Relaxed structures from a DFT study of these cases:
- an In dangling bond (backed by two As and one O) with Si in place of the In near the interface of HfO2 on In-terminated InAs(001)
- an In dangling bond (backed by two As and one O) near the interface of HfO2 on In-terminated InAs(001)

They can include metastable forms and reference structures, such as a clean host or a free molecule. Learned potentials proposed many of the starting structures, and made any amorphous part.

A periodic cell (As40HHf42In47O95Si), relaxed in r2SCAN:
226
Lattice="12.2171 0 0 0 12.2171 0 -0.5656 0.4822 28.2393" pbc="T T T"
O 0.904 0.737 0.034
In 5.903 3.254 0.217
In 12.053 2.76 0.251
In 8.614 6.88 0.408
In 9.286 11.901 0.446
In 2.854 0.084 0.774
In 2.754 6.526 0.764
As 10.659 7.96 1.613
As 1.207 4.631 1.718
As 7.37 4.895 1.71
As 10.369 1.616 1.842
As 7.35 10.791 1.786
As 4.558 1.673 1.933
As 4.524 8.033 1.866
As 1.282 10.67 2.048
In 11.897 6.222 3.219
In 2.886 3.236 3.267
In 8.851 3.288 3.279
In 9.012 9.282 3.257
In 11.981 0.128 3.384
In 5.891 6.332 3.373
In 5.964 0.106 3.45
In 2.889 9.265 3.527
As 1.341 1.703 4.816
As 10.434 4.726 4.832
As 1.262 7.666 4.849
As 7.444 1.719 4.901
As 4.335 4.782 4.852
As 7.477 7.819 4.862
As 10.421 10.835 4.884
As 4.41 10.846 4.984
In 2.814 0.178 6.405
In 8.939 0.157 6.439
In 5.858 3.238 6.383
In 12.014 3.205 6.351
In 2.795 6.232 6.439
In 8.935 6.252 6.396
In 11.988 9.27 6.35
In 5.952 9.305 6.456
As 4.316 1.726 7.923
As 10.512 1.674 7.909
As 7.378 4.763 7.92
As 4.364 7.772 7.918
As 10.474 7.762 7.919
As 1.312 10.792 7.879
As 1.249 4.738 7.969
As 7.452 10.832 8.005
In 8.972 3.242 9.377
In 11.978 12.273 9.415
In 5.823 12.376 9.423
In 2.795 3.231 9.485
In 5.871 6.287 9.49
In 11.97 6.292 9.527
In 8.983 9.243 9.518
In 2.835 9.286 9.455
As 7.434 1.697 10.828
As 1.229 1.647 10.919
As 4.275 4.826 11.012
As 10.367 4.8 11.014
As 10.593 10.696 11.027
As 4.355 10.806 10.972
As 1.288 7.833 11.064
As 7.386 7.78 11.069
In 5.965 3.3 12.308
In 8.789 12.145 12.255
In 11.873 3.157 12.402
In 2.767 12.34 12.405
In 2.747 6.321 12.642
In 5.96 9.423 12.615
In 8.92 6.335 12.685
In -0.127 9.279 12.818
As 10.16 1.612 13.725
As 4.482 1.652 13.655
As 1.217 4.561 14.009
As 7.317 4.689 14.128
As 4.277 7.952 14.142
As 7.744 10.658 14.096
As 1.456 11.007 14.268
As 10.47 7.738 14.352
In 6.029 12.329 15.056
In 3.101 3.175 15.19
In 11.76 0.367 15.302
In 8.508 2.724 15.475
In 11.504 5.564 15.464
In 5.58 6.113 15.466
In 3.257 9.699 15.92
O 10.083 4.129 16.114
O 3.91 4.911 16.06
O 11.006 10.549 16.068
O 5.12 10.835 16.219
Si 9.786 9.316 16.313
O 6.678 1.698 16.417
O 2.753 1.763 16.62
O -0.156 1.944 16.798
O 9.417 1.705 17.177
O 1.587 9.233 17.329
O 10.762 8.431 17.485
O 5.611 6.346 17.641
O 8.424 6.538 17.642
O 11.79 5.402 17.672
Hf 10.714 3.217 17.795
O 4.15 9.055 17.814
Hf -0.112 10.233 17.798
Hf 1.482 1.763 18.018
Hf 3.883 5.285 18.059
Hf 5.699 10.38 18.14
Hf 5.848 1.825 18.238
O 4.704 3.369 18.305
O 0.831 11.958 18.253
Hf 10.207 6.657 18.502
O 7.554 11.41 18.502
O 4.922 12.298 18.49
O 2.28 3.912 18.552
O 10.166 10.927 18.603
O 2.311 6.542 18.691
Hf 9.084 0.513 18.789
O 6.975 8.909 18.884
Hf 7.062 6.833 18.98
O 9.756 4.626 19.138
Hf 2.621 8.672 19.092
O 0.104 3.121 19.182
O 7.55 2.044 19.257
Hf 0.772 5.186 19.421
O 10.03 2.151 19.633
O 2.584 1.27 19.677
O 0.46 9.646 19.683
Hf 8.664 9.974 19.689
O 9.041 7.78 19.845
O 2.903 10.596 19.769
O 11.762 6.91 19.926
O 4.363 5.113 20.054
O 7.243 5.094 20.059
Hf 3.473 3.231 20.246
O 4.369 7.909 20.176
O 5.36 10.445 20.215
Hf 8.459 3.516 20.313
O 5.039 1.903 20.427
Hf 4.27 12.127 20.448
Hf 1.268 11.549 20.458
O 11.759 12.549 20.541
O 9.016 11.863 20.725
O 2.135 4.936 20.98
Hf 11.545 2.404 21.085
O 1.85 7.875 21.097
O 10.24 9.551 21.219
Hf -0.053 8.43 21.264
O -0.293 4.568 21.367
Hf 3.468 6.518 21.41
O 6.884 7.328 21.439
Hf 5.619 8.923 21.508
O 7.682 9.781 21.667
O 1.248 2.542 21.804
O 2.69 12.193 21.845
O 5.828 12.355 21.883
O 6.976 3.306 22.011
O 9.726 3.258 21.974
O 8.88 5.876 22.029
Hf 8.882 7.98 21.996
Hf 10.581 11.532 22.066
O 0.425 10.484 22.16
O 3.745 2.957 22.283
Hf 6.909 5.325 22.32
O 5.009 5.651 22.507
Hf 5.515 1.974 22.584
O 10.864 7.458 22.627
O 11.194 1.189 22.681
Hf 10.561 5.116 22.797
O 4.215 8.093 22.768
Hf 1.414 4.494 22.873
Hf 7.172 11.427 23.149
Hf 2.333 1.489 23.235
O 5.602 10.124 23.234
O 2.738 5.899 23.309
O 9.048 12.281 23.387
O 0.086 5.665 23.819
Hf 9.848 1.964 23.97
O 8.611 8.082 23.956
O 10.846 10.638 24.023
O 4.104 1.08 24.082
O 6.711 1.075 24.07
O 11.113 3.53 24.107
O 1.019 0.442 24.33
O 1.881 3.192 24.309
O 6.864 5.365 24.33
Hf 4.538 6.163 24.427
Hf 0.728 10.609 24.374
Hf 4.27 9.277 24.556
O 9.833 5.756 24.663
O 0.393 8.598 24.678
O 2.75 10.602 24.713
Hf 10.601 7.844 24.791
O 8.395 3.045 24.863
O 5.773 7.835 25.049
O 7.776 10.556 24.952
O 3.203 7.668 25.256
O 4.144 4.553 25.408
O 10.649 0.969 25.512
Hf 11.589 4.825 25.706
Hf 7.486 8.604 25.717
Hf 9.63 11.223 25.654
Hf 7.015 1.842 25.933
Hf 8.263 4.889 25.878
O 9.724 9.148 26.03
Hf 3.923 12.272 25.999
Hf 1.358 7.386 26.095
O 5.058 10.453 26.052
O 1.378 5.354 26.172
O 11.534 6.836 26.239
Hf 0.356 1.021 26.289
Hf 2.546 3.686 26.286
O 0.206 11.123 26.309
O 2.435 1.468 26.45
O 8.232 0.51 26.63
O 0.267 3.137 26.564
O 8.106 6.776 26.597
O 5.294 1.278 26.685
O 10.031 4.356 26.946
O 6.917 3.657 26.952
H 2.892 6.729 27.407
O 1.016 8.466 27.733
O 6.931 8.913 27.652
O 10.082 11.19 27.666
O 3.493 11.507 27.844
O 3.386 4.08 27.978
In -0.417 10.013 28.176
In 5.176 10.112 28.217

A periodic cell (As40HHf42In47O95Si, charge +2), relaxed in r2SCAN:
226
Lattice="12.2171 0 0 0 12.2171 0 -0.5656 0.4822 28.2393" pbc="T T T"
O 1.047 0.717 0.048
In 0.163 9.508 0.004
In 5.901 3.196 0.22
In 0.104 2.678 0.418
In 8.61 6.852 0.385
In 9.324 11.897 0.542
In 2.833 6.508 0.743
In 2.896 12.224 0.911
As 10.682 7.891 1.609
As 7.415 4.832 1.697
As 1.347 4.619 1.804
As 7.397 10.728 1.826
As 10.48 1.6 1.881
As 4.589 8.004 1.882
As 4.626 1.621 1.989
As 1.307 10.599 2.126
In 11.953 6.189 3.243
In 8.926 3.264 3.286
In 9.084 9.215 3.289
In 3 3.191 3.358
In 5.974 6.28 3.377
In 6.059 0.062 3.496
In 12.049 0.094 3.464
In 2.97 9.207 3.569
As 1.458 1.636 4.887
As 7.565 1.665 4.925
As 4.465 4.731 4.912
As 10.524 4.666 4.858
As 1.351 7.599 4.879
As 7.574 7.728 4.898
As 10.52 10.752 4.924
As 4.51 10.783 5.015
In -0.108 3.15 6.378
In 5.988 3.165 6.423
In 9.035 6.164 6.448
In -0.1 9.214 6.394
In 2.961 0.115 6.471
In 2.897 6.173 6.464
In 6.063 9.237 6.468
In 9.061 12.311 6.455
As 10.635 1.595 7.943
As 4.496 7.691 7.938
As 10.591 7.694 7.941
As 1.48 10.708 7.94
As 4.505 1.63 8.001
As 7.515 4.638 8.001
As 1.371 4.659 7.987
As 7.583 10.76 8.008
In -0.062 12.233 9.425
In 2.928 3.146 9.48
In 9.075 3.074 9.467
In -0.113 6.228 9.52
In 5.973 6.179 9.505
In 3.05 9.226 9.509
In 9.098 9.181 9.515
In 6.057 12.299 9.507
As 1.432 1.55 10.958
As 4.403 4.703 11.04
As 10.514 4.696 10.987
As 1.478 7.732 11.045
As 10.756 10.616 10.999
As 7.674 1.486 11.066
As 7.515 7.691 11.057
As 4.648 10.69 11.061
In 6.06 3.148 12.334
In -0.21 3.062 12.364
In 3.022 12.231 12.403
In 8.97 6.138 12.591
In 9.231 12.02 12.551
In 2.904 6.232 12.659
In 6.158 9.201 12.749
In 0.118 9.284 12.693
As 4.661 1.516 13.797
As 10.558 1.542 13.96
As 1.328 4.483 13.979
As 7.373 4.602 14.104
As 10.743 7.52 14.059
As 4.368 7.874 14.202
As 1.596 10.979 14.2
As 8.044 10.405 14.344
In 3.16 3.07 15.25
In 6.285 12.23 15.201
In 8.644 2.701 15.426
In 0.405 0.845 15.479
In 11.623 5.4 15.505
In 5.675 6.035 15.496
Si 9.994 9.055 15.659
O 11.033 10.275 15.805
In 3.259 9.723 15.863
O 3.919 4.883 15.99
O 9.921 4.308 16.172
O 5.209 10.772 16.206
O 2.297 1.634 16.468
O 6.786 1.681 16.473
O -0.066 2.611 16.804
O 10.053 8.292 17.103
O 9.517 1.729 17.161
O 1.392 9.293 17.317
O 0.44 12.194 17.47
O 5.426 6.488 17.595
Hf -0.29 10.412 17.634
O 11.668 5.522 17.664
O 8.085 6.394 17.724
Hf 10.616 3.362 17.825
O 3.974 9.223 17.812
Hf 3.735 5.386 17.948
Hf 1.291 1.92 18.215
Hf 5.848 1.923 18.244
O 4.693 3.477 18.229
Hf 5.612 10.44 18.174
Hf 9.916 6.644 18.407
O 4.908 12.398 18.441
O 2.215 4.014 18.499
O 10.067 10.895 18.475
O 7.501 11.42 18.489
O 2.197 6.677 18.599
Hf 9.051 0.563 18.741
O 6.829 8.944 18.939
Hf 2.427 8.814 19.032
Hf 6.778 6.816 19.073
O 7.568 2.068 19.243
O 0.014 3.38 19.236
O 9.639 4.7 19.197
Hf 0.7 5.365 19.4
O 2.799 1.575 19.532
O 10.012 2.169 19.637
O 0.283 9.829 19.631
Hf 8.568 9.991 19.654
O 2.671 10.838 19.692
O 11.595 7.029 19.784
O 8.908 7.808 19.798
O 0.212 0.875 19.917
O 4.338 5.33 19.918
O 7.115 5.059 20.102
O 4.246 8.046 20.145
Hf 3.561 3.389 20.187
O 5.158 10.553 20.213
O 5.133 2.034 20.402
Hf 8.409 3.531 20.364
Hf 4.179 12.309 20.393
O 9.082 11.861 20.635
Hf 1.144 11.554 20.698
O 2.118 4.99 20.937
Hf 11.577 2.523 21.023
O 1.705 7.947 21.005
Hf -0.227 8.447 21.133
O 10.113 9.526 21.19
O -0.327 4.722 21.369
Hf 3.393 6.627 21.366
O 6.763 7.366 21.417
Hf 5.519 9.016 21.471
O 7.597 9.857 21.655
O 2.619 12.345 21.824
O 1.14 2.626 21.936
O 5.732 12.415 21.885
O 9.734 3.28 21.985
O 8.793 5.884 22.01
Hf 8.767 7.974 21.974
O 6.981 3.318 22.068
O 3.703 2.961 22.229
O 0.203 10.54 22.213
Hf 10.3 11.367 22.235
O 11.086 0.979 22.324
Hf 6.816 5.34 22.317
O 4.901 5.648 22.445
Hf 5.471 2.021 22.601
O 10.785 7.477 22.58
O 4.139 8.138 22.731
Hf 10.5 5.165 22.804
Hf 1.349 4.59 22.859
O 5.473 10.165 23.221
Hf 7.001 11.461 23.244
Hf 2.285 1.59 23.326
O 2.657 6.005 23.271
O 8.916 12.281 23.409
Hf 9.879 1.967 23.878
O 0.013 5.707 23.86
O 8.534 8.117 23.929
O 4.071 1.118 24.083
O 6.616 1.076 24.119
O 11.123 3.512 24.081
O 10.678 10.507 24.12
O 0.885 0.478 24.277
O 1.862 3.315 24.317
O 6.755 5.362 24.309
Hf 4.461 6.199 24.387
Hf 0.648 10.631 24.43
O 9.757 5.776 24.63
Hf 4.17 9.296 24.56
O 0.326 8.625 24.706
O 2.652 10.631 24.67
O 8.425 2.963 24.825
Hf 10.532 7.905 24.786
O 5.686 7.857 25.009
O 7.668 10.569 25.006
O 3.114 7.692 25.239
O 10.618 0.913 25.428
O 4.052 4.631 25.417
Hf 11.486 4.834 25.738
Hf 7.407 8.587 25.72
Hf 8.208 4.884 25.85
Hf 9.528 11.207 25.758
Hf 7.039 1.823 25.961
O 4.976 10.465 26.038
Hf 3.915 12.325 26.015
Hf 1.279 7.382 26.102
O 9.584 9.115 26.087
O 11.443 6.867 26.229
Hf 0.328 1.031 26.285
O 2.385 1.498 26.291
Hf 2.493 3.729 26.3
O 1.27 5.357 26.266
O 0.199 11.139 26.341
O 0.169 3.122 26.596
O 7.997 6.75 26.576
O 8.22 0.483 26.722
O 5.288 1.306 26.708
O 6.887 3.636 26.916
O 9.905 4.415 26.892
H 2.906 6.723 27.366
O 6.879 8.892 27.655
O 10.101 11.176 27.719
O 1.01 8.444 27.754
O 3.493 11.548 27.853
O 3.382 4.009 27.988
In 5.169 10.123 28.223

A periodic cell (As40HHf42In47O95Si, charge +1, net moment 1 μB), relaxed in r2SCAN:
226
Lattice="12.2171 0 0 0 12.2171 0 -0.5656 0.4822 28.2393" pbc="T T T"
O 0.912 0.735 0.034
In 5.903 3.259 0.222
In 12.064 2.759 0.258
In 8.62 6.882 0.404
In 9.288 11.9 0.461
In 2.857 0.084 0.784
In 2.762 6.524 0.763
As 10.665 7.957 1.616
As 1.218 4.63 1.723
As 7.38 4.896 1.71
As 10.38 1.616 1.847
As 7.355 10.784 1.796
As 4.565 1.674 1.936
As 4.533 8.031 1.867
As 1.289 10.669 2.056
In 11.907 6.222 3.218
In 2.899 3.238 3.272
In 8.862 3.29 3.277
In 9.026 9.279 3.262
In 11.994 0.132 3.388
In 5.903 6.332 3.372
In 5.974 0.109 3.451
In 2.903 9.265 3.527
As 1.357 1.703 4.823
As 10.446 4.725 4.834
As 1.275 7.666 4.848
As 7.458 1.72 4.902
As 4.352 4.781 4.858
As 7.493 7.812 4.867
As 10.438 10.836 4.889
As 4.425 10.845 4.986
In 12.03 3.211 6.347
In 12.011 9.275 6.347
In 2.837 0.18 6.406
In 8.957 0.161 6.434
In 5.877 3.237 6.383
In 2.81 6.236 6.434
In 8.948 6.243 6.399
In 5.974 9.308 6.448
As 4.344 1.722 7.931
As 10.53 1.682 7.908
As 7.399 4.75 7.936
As 4.39 7.771 7.912
As 10.49 7.765 7.911
As 1.343 10.789 7.886
As 1.267 4.743 7.97
As 7.473 10.834 8.003
In 5.858 0.161 9.426
In 8.99 3.228 9.392
In 12.009 12.288 9.395
In 2.821 3.237 9.473
In 5.886 6.284 9.485
In 11.989 6.305 9.512
In 9.001 9.242 9.502
In 2.887 9.294 9.451
As 1.259 1.652 10.911
As 7.475 1.666 10.864
As 4.301 4.82 11.015
As 10.388 4.816 11.012
As 1.337 7.829 11.046
As 10.615 10.708 11.004
As 4.41 10.802 10.992
As 7.396 7.795 11.066
In 5.997 3.298 12.302
In 8.845 12.122 12.306
In 11.897 3.165 12.375
In 2.823 12.364 12.383
In 2.781 6.319 12.641
In 8.881 6.303 12.657
In -0.021 9.368 12.731
In 5.992 9.408 12.656
As 4.538 1.642 13.663
As 10.181 1.644 13.726
As 1.258 4.536 13.992
As 7.317 4.694 14.144
As 10.641 7.658 14.209
As 4.281 7.958 14.156
As 7.802 10.621 14.163
As 1.506 11.044 14.26
In 6.067 12.314 15.082
In 3.148 3.163 15.189
In 11.866 0.468 15.258
In 8.515 2.731 15.484
In 11.573 5.501 15.488
In 5.582 6.124 15.483
In 3.247 9.699 15.931
Si 10.061 9.147 16.02
O 11.071 10.479 15.972
O 10.075 4.149 16.124
O 3.915 4.912 16.06
O 5.121 10.828 16.217
O 6.692 1.702 16.425
O 2.77 1.76 16.619
O -0.121 2.013 16.771
O 9.445 1.699 17.161
O 1.557 9.248 17.327
O 10.705 8.364 17.367
O 5.588 6.36 17.65
O 8.38 6.525 17.645
O 11.787 5.395 17.669
Hf 10.714 3.22 17.802
O 4.13 9.058 17.813
Hf -0.134 10.281 17.805
Hf 1.497 1.795 18.017
Hf 3.869 5.287 18.061
Hf 5.681 10.382 18.143
Hf 5.838 1.826 18.241
O 0.798 11.986 18.208
O 4.698 3.373 18.305
Hf 10.164 6.626 18.5
O 10.138 10.889 18.544
O 7.546 11.412 18.476
O 4.912 12.3 18.489
O 2.271 3.91 18.552
O 2.297 6.545 18.684
Hf 9.075 0.512 18.77
O 6.989 8.921 18.837
Hf 7.03 6.838 18.995
O 9.746 4.63 19.134
Hf 2.598 8.676 19.087
O 7.548 2.034 19.248
O 0.097 3.129 19.185
Hf 0.761 5.196 19.43
O 10.021 2.155 19.622
O 2.575 1.269 19.675
O 0.432 9.659 19.668
Hf 8.648 9.98 19.696
O 9.036 7.787 19.831
O 2.882 10.606 19.758
O 11.742 6.923 19.9
O 4.354 5.118 20.053
O 7.236 5.089 20.054
O 4.36 7.917 20.173
O 5.35 10.443 20.214
Hf 3.469 3.235 20.256
Hf 8.445 3.507 20.316
O 5.033 1.903 20.425
Hf 1.261 11.556 20.476
Hf 4.263 12.13 20.45
O 11.752 12.552 20.52
O 9.029 11.863 20.686
O 2.128 4.943 20.979
Hf 11.54 2.407 21.082
O 1.832 7.882 21.078
O 10.23 9.555 21.211
Hf -0.075 8.433 21.252
O -0.301 4.579 21.36
Hf 3.457 6.528 21.41
O 6.874 7.334 21.416
Hf 5.605 8.928 21.518
O 7.672 9.788 21.661
O 1.245 2.547 21.798
O 2.685 12.195 21.848
O 5.817 12.355 21.889
O 6.971 3.305 22.007
O 9.722 3.26 21.965
O 8.869 5.882 22.024
Hf 8.872 7.984 21.994
Hf 10.572 11.537 22.062
O 0.417 10.488 22.151
O 3.743 2.961 22.285
Hf 6.901 5.324 22.32
O 5.004 5.668 22.501
Hf 5.508 1.971 22.593
O 10.856 7.461 22.616
O 11.195 1.188 22.673
Hf 10.55 5.119 22.795
O 4.194 8.104 22.765
Hf 1.405 4.501 22.874
Hf 2.324 1.496 23.242
O 5.595 10.121 23.242
Hf 7.158 11.432 23.177
O 2.731 5.903 23.305
O 9.032 12.295 23.345
O 0.076 5.67 23.815
O 8.603 8.088 23.95
Hf 9.844 1.962 23.965
O 10.835 10.649 24.017
O 4.097 1.083 24.079
O 6.701 1.072 24.083
O 11.107 3.531 24.097
O 1.01 0.442 24.329
O 1.871 3.197 24.307
O 6.857 5.361 24.325
Hf 4.532 6.163 24.428
Hf 0.716 10.61 24.379
Hf 4.257 9.278 24.564
O 9.825 5.757 24.657
O 0.383 8.599 24.678
O 2.739 10.604 24.719
Hf 10.596 7.841 24.791
O 8.391 3.04 24.862
O 5.767 7.834 25.045
O 7.781 10.563 24.962
O 3.196 7.665 25.257
O 4.138 4.55 25.402
O 10.642 0.965 25.506
Hf 11.581 4.824 25.704
Hf 7.479 8.604 25.718
Hf 9.637 11.221 25.676
Hf 7.018 1.841 25.947
Hf 8.259 4.887 25.879
O 9.721 9.144 26.03
Hf 3.92 12.274 26.003
Hf 1.35 7.385 26.096
O 5.054 10.452 26.053
O 1.37 5.353 26.171
O 11.527 6.834 26.239
Hf 0.353 1.023 26.29
Hf 2.544 3.687 26.287
O 0.184 11.122 26.306
O 2.43 1.47 26.439
O 8.236 0.507 26.642
O 0.257 3.135 26.563
O 8.101 6.777 26.591
O 5.293 1.278 26.686
O 10.023 4.359 26.941
O 6.916 3.657 26.956
H 2.888 6.724 27.403
O 1.016 8.464 27.735
O 6.931 8.914 27.651
O 10.082 11.182 27.682
O 3.494 11.511 27.847
O 3.387 4.078 27.977
In -0.412 10.009 28.188
In 5.178 10.114 28.22

A periodic cell (As40HHf42In47O95Si, charge +2), relaxed in HSE06:
226
Lattice="12.2171 0 0 0 12.2171 0 -0.5656 0.4822 28.2393" pbc="T T T"
O 0.909 0.734 0.04
In 5.903 3.286 0.231
In 12.064 2.755 0.264
In 8.619 6.891 0.409
In 9.301 11.885 0.478
In 2.867 0.108 0.763
In 2.743 6.539 0.78
As 10.659 7.962 1.639
As 1.221 4.628 1.748
As 7.389 4.902 1.729
As 7.365 10.774 1.814
As 10.393 1.609 1.864
As 4.569 1.689 1.942
As 4.532 8.028 1.878
As 1.312 10.695 2.061
In 11.907 6.227 3.22
In 2.908 3.242 3.282
In 8.876 3.291 3.272
In 9.033 9.28 3.28
In 5.984 0.117 3.437
In 12.012 0.139 3.394
In 5.905 6.334 3.375
In 2.912 9.277 3.521
As 1.373 1.707 4.842
As 10.456 4.727 4.841
As 7.472 1.721 4.9
As 4.365 4.782 4.875
As 1.286 7.678 4.85
As 7.496 7.809 4.88
As 10.463 10.84 4.901
As 4.441 10.852 4.983
In 12.047 3.226 6.341
In 12.044 9.291 6.347
In 2.87 0.188 6.399
In 8.982 0.175 6.418
In 5.896 3.232 6.375
In 2.82 6.249 6.423
In 8.963 6.248 6.392
In 5.981 9.311 6.436
As 4.371 1.722 7.946
As 10.547 1.698 7.909
As 7.418 4.745 7.935
As 4.398 7.782 7.918
As 10.511 7.778 7.903
As 1.391 10.801 7.9
As 1.292 4.75 7.973
As 7.486 10.848 7.983
In 9.007 3.234 9.387
In -0.147 12.336 9.364
In 5.886 12.37 9.418
In 2.846 3.244 9.466
In 5.878 6.26 9.453
In 12.01 6.32 9.484
In 2.932 9.316 9.468
In 9.014 9.268 9.454
As 1.303 1.669 10.935
As 7.479 1.673 10.871
As 10.67 10.716 10.942
As 4.321 4.813 11.03
As 10.423 4.829 10.993
As 1.37 7.828 11.041
As 7.437 7.766 11.005
As 4.475 10.808 11.046
In 9.062 12.278 12.212
In 6.024 3.311 12.329
In 11.946 3.219 12.367
In 2.848 12.362 12.409
In 2.83 6.345 12.642
In 8.886 6.281 12.607
In 5.98 9.23 12.61
In 0.048 9.42 12.663
As 4.545 1.664 13.687
As 10.241 1.739 13.76
As 1.255 4.621 14.004
As 7.833 10.729 14.063
As 7.336 4.713 14.152
As 10.588 7.747 14.163
As 4.307 7.944 14.211
As 1.506 11.055 14.275
Si 9.757 9.75 15.033
In 3.111 3.174 15.247
In 5.998 12.392 15.229
In -0.268 0.572 15.27
In 8.532 2.784 15.526
In 5.591 6.087 15.538
In 11.589 5.53 15.576
O 10.821 10.645 15.816
In 3.226 9.706 15.966
O 10.085 4.191 16.122
O 3.911 4.907 16.072
O 5.171 10.793 16.198
O 2.641 1.696 16.546
O 6.689 1.719 16.476
O -0.156 2.05 16.764
O 9.413 1.758 17.176
O 1.545 9.252 17.281
O 10.911 8.313 17.579
O 11.785 5.373 17.699
O 5.602 6.327 17.66
O 8.412 6.536 17.66
Hf -0.318 10.041 17.737
Hf 10.696 3.263 17.848
O 4.119 9.06 17.797
Hf 1.43 1.687 18.019
Hf 3.852 5.279 18.098
Hf 5.672 10.364 18.182
O 0.73 11.942 18.21
Hf 5.827 1.826 18.324
O 4.659 3.346 18.302
Hf 10.207 6.714 18.522
O 10.105 10.888 18.506
O 7.535 11.41 18.463
O 4.904 12.289 18.49
O 2.259 3.917 18.567
O 2.286 6.54 18.69
Hf 9.067 0.515 18.773
O 6.984 8.917 18.835
Hf 7.068 6.823 19.002
Hf 2.568 8.67 19.078
O 0.095 3.091 19.191
O 9.741 4.609 19.153
O 7.553 2.025 19.286
Hf 0.756 5.171 19.462
O 10.02 2.142 19.633
O 0.419 9.621 19.618
O 2.572 1.257 19.651
Hf 8.64 9.977 19.703
O 2.881 10.588 19.738
O 9.004 7.792 19.857
O 11.741 6.863 19.979
O 4.333 5.098 20.063
O 7.232 5.084 20.072
O 4.337 7.922 20.179
O 5.341 10.44 20.227
Hf 3.428 3.212 20.257
Hf 8.453 3.51 20.334
O 5.015 1.887 20.42
Hf 1.206 11.513 20.372
Hf 4.224 12.114 20.462
O 11.731 12.546 20.549
O 9.033 11.848 20.661
O 2.121 4.935 20.995
Hf 11.534 2.387 21.1
O 1.825 7.892 21.068
O 10.214 9.546 21.203
Hf -0.084 8.435 21.262
O -0.302 4.536 21.388
Hf 3.445 6.529 21.419
O 6.864 7.33 21.436
Hf 5.593 8.917 21.531
O 7.66 9.783 21.669
O 1.25 2.54 21.789
O 2.625 12.174 21.805
O 5.784 12.347 21.908
O 9.713 3.248 21.982
O 6.952 3.3 22.02
O 8.86 5.875 22.042
Hf 8.859 7.978 22.01
O 0.38 10.457 22.126
Hf 10.565 11.527 22.068
O 3.727 2.924 22.283
Hf 6.889 5.318 22.331
O 4.992 5.664 22.511
Hf 5.495 1.959 22.608
O 10.845 7.472 22.639
O 11.187 1.178 22.693
Hf 10.543 5.107 22.807
O 4.184 8.09 22.777
Hf 1.402 4.48 22.888
Hf 2.307 1.46 23.22
Hf 7.133 11.426 23.202
O 2.716 5.899 23.304
O 5.583 10.103 23.253
O 9.008 12.289 23.322
O 0.063 5.646 23.819
Hf 9.825 1.949 23.97
O 8.591 8.081 23.966
O 10.823 10.652 24.028
O 4.071 1.055 24.077
O 6.686 1.066 24.099
O 11.076 3.523 24.116
O 1.008 0.426 24.347
O 1.857 3.162 24.309
O 6.855 5.346 24.337
Hf 4.509 6.16 24.433
Hf 0.698 10.602 24.383
Hf 4.242 9.264 24.576
O 9.818 5.749 24.672
O 0.366 8.596 24.702
O 2.722 10.587 24.727
Hf 10.58 7.832 24.803
O 8.381 3.019 24.895
O 7.772 10.559 24.977
O 5.75 7.827 25.057
O 3.18 7.654 25.273
O 4.119 4.544 25.397
O 10.625 0.946 25.51
Hf 11.568 4.815 25.713
Hf 7.47 8.591 25.725
Hf 9.63 11.206 25.7
Hf 8.249 4.876 25.887
Hf 7.012 1.823 25.973
O 9.698 9.133 26.041
Hf 3.9 12.259 26.006
Hf 1.333 7.377 26.113
O 5.027 10.437 26.069
O 1.361 5.344 26.172
O 11.523 6.823 26.243
Hf 0.34 1.019 26.292
Hf 2.537 3.679 26.284
O 0.177 11.117 26.314
O 2.418 1.456 26.465
O 0.247 3.13 26.579
O 8.084 6.765 26.615
O 8.231 0.491 26.678
O 5.281 1.253 26.676
O 6.903 3.64 26.978
O 10.019 4.354 26.958
H 2.868 6.709 27.427
O 6.92 8.907 27.665
O 10.087 11.163 27.706
O 0.991 8.452 27.761
O 3.505 11.511 27.87
O 3.397 4.057 27.97
In -0.393 10.026 28.208
In 5.18 10.117 28.225
